Relaxed point defects in Ca6LiCu22 (Fm-3m)

Each is one defect in a periodic cell, named by the atoms that it adds and removes. Nearby atoms may have rearranged, and its site needn't be the most stable one. Unless it was free, the lattice is the bulk crystal's, which may come from another functional.

One interstitial H atom (Ca6Cu22HLi), relaxed in r2SCAN with the lattice free:
30
Lattice="6.0845 0 -6.0845 -6.0845 -6.0845 0 0 6.0845 -6.0845" pbc="T T T"
Cu 2.146 2.144 -10.034
Cu 3.944 3.942 -10.034
Ca 0.003 0 -9.591
Cu 3.944 2.144 -8.235
Cu 2.146 3.942 -8.235
Cu -1.562 -1.564 -7.657
Cu 1.567 -1.564 -7.657
Cu -1.562 1.565 -7.657
Cu 1.567 1.565 -7.657
Ca 0.003 -3.499 -6.092
Ca -3.496 0 -6.092
Li 0.003 0 -6.092
Ca 3.502 0 -6.092
Cu 3.045 3.043 -6.092
Ca 0.003 3.499 -6.092
Cu -1.562 -1.564 -4.528
Cu 1.567 -1.564 -4.528
Cu -1.562 1.565 -4.528
Cu 1.567 1.565 -4.528
Cu -2.141 -3.941 -3.949
Cu -3.939 -2.143 -3.949
Cu 0.003 -3.042 -3.05
Cu -3.04 0 -3.05
Cu 3.045 0 -3.05
Cu 0.003 3.043 -3.05
Ca 0.003 0 -2.593
Cu -3.939 -3.941 -2.151
Cu -2.141 -2.143 -2.151
Cu -3.04 -3.042 -0.008
H 0.003 0 -0.008
